Relaxed structures: In0.9375Ga0.0625As/In0.6875Al0.3125As0.75P0.25 on GaSb(001)

Each layer is strained to the substrate's lattice, and an alloy is one quasirandom cell.

Bulk In0.6875Al0.3125As0.75P0.25, strained in its (001) plane (5 Al, 12 As, 11 In and 4 P atoms), relaxed in r2SCAN+rVV10:
32
Lattice="8.6394 0 0 0 8.6394 0 0 0 11.3202" pbc="T T T"
In 4.385 4.306 0.642
Al 8.557 4.355 0.606
In 8.576 8.617 0.625
In 4.379 0.017 0.666
As 2.047 4.334 1.952
P 6.588 4.32 1.993
P 6.479 0.002 2.114
As 2.16 8.632 2.078
In 2.162 2.197 3.523
In 6.489 2.197 3.452
In 2.168 6.447 3.546
In 6.481 6.443 3.473
As 8.613 2.151 4.968
As 4.357 2.262 5.025
As 8.621 6.488 5.001
As 4.347 6.375 5.059
Al 4.355 4.307 6.445
In 8.61 4.302 6.449
In 4.391 0.009 6.486
In 8.574 0.017 6.484
As 2.257 4.221 7.8
As 2.146 0.091 7.913
As 6.386 4.323 7.9
P 6.5 8.631 8.005
Al 6.483 2.139 9.174
Al 2.154 2.189 9.217
Al 6.523 6.493 9.21
In 2.107 6.441 9.252
As 4.336 2.151 10.446
As 8.616 2.267 10.512
As 4.435 6.491 10.521
P 8.509 6.378 10.587

A superlattice of the two layers (6 Al, 42 As, 1 Ga, 41 In and 6 P atoms), relaxed in r2SCAN:
96
Lattice="8.6394 0 0 0 8.6394 0 0 0 35.0091" pbc="T T T"
In 4.32 0.011 0.724
In 0.002 0.003 0.801
In 4.323 4.312 0.773
In 8.638 4.321 0.814
As 2.181 0.016 2.28
As 6.46 0.009 2.268
As 2.173 4.307 2.299
As 6.469 4.315 2.293
In 2.168 2.156 3.831
In 6.474 2.155 3.793
In 2.17 6.486 3.773
In 6.472 6.488 3.771
As 4.342 2.16 5.332
As 8.619 2.158 5.321
As 4.323 6.482 5.279
As 8.638 6.483 5.264
In 4.346 4.345 6.808
In 8.613 4.346 6.802
In 4.346 8.616 6.809
In 8.614 8.615 6.804
As 2.161 4.321 8.267
As 2.16 8.638 8.263
As 6.478 4.422 8.365
As 6.479 8.538 8.36
In 2.164 2.157 9.757
In 6.474 2.157 9.765
In 2.164 6.483 9.758
Ga 6.474 6.484 9.766
As 0.002 2.156 11.244
As 4.417 6.491 11.177
As 8.541 6.484 11.151
As 4.316 2.148 11.267
In 4.336 4.343 12.712
In 8.621 4.345 12.692
In 8.621 8.614 12.707
In 4.337 8.615 12.759
As 2.149 4.342 14.188
As 6.488 4.321 14.216
As 2.133 8.619 14.231
As 6.506 8.636 14.26
In 2.122 2.179 15.709
In 6.514 2.178 15.732
In 2.123 6.461 15.747
In 6.513 6.459 15.736
As 4.318 2.157 17.167
As 4.325 6.481 17.178
As 8.637 2.259 17.297
As 8.63 6.379 17.308
In 4.359 0 18.664
In 8.603 0 18.713
In 4.353 4.318 18.655
Al 8.593 4.318 18.69
As 2.064 4.318 20.031
P 6.572 4.324 19.999
As 2.186 8.637 20.143
P 6.457 8.631 20.122
In 6.47 2.194 21.456
In 6.478 6.441 21.492
In 2.182 2.19 21.588
In 2.175 6.446 21.591
As 8.599 2.148 22.974
As 8.616 6.488 23.019
As 4.373 2.26 23.067
As 4.355 6.374 23.087
In 4.394 0.004 24.508
In 8.567 0.019 24.495
Al 4.36 4.309 24.464
In 8.6 4.298 24.458
As 2.255 4.22 25.797
As 2.144 0.09 25.919
As 6.383 4.324 25.91
P 6.499 8.63 26.017
Al 6.48 2.138 27.168
Al 2.157 2.192 27.211
In 2.112 6.436 27.248
Al 6.521 6.493 27.209
As 4.338 2.151 28.441
As 8.614 2.275 28.482
As 4.438 6.492 28.524
P 8.506 6.372 28.563
Al 8.548 4.355 29.897
In 8.573 8.621 29.887
In 4.383 0.022 29.983
In 4.397 4.303 29.955
As 2.038 4.335 31.225
P 6.602 4.313 31.309
As 2.133 8.633 31.345
P 6.507 0.011 31.4
In 2.119 2.198 32.778
In 6.528 2.185 32.77
In 2.135 6.448 32.804
In 6.514 6.46 32.758
As 4.324 2.185 34.228
As 0.001 2.169 34.324
As 4.333 6.458 34.253
As 8.633 6.476 34.321
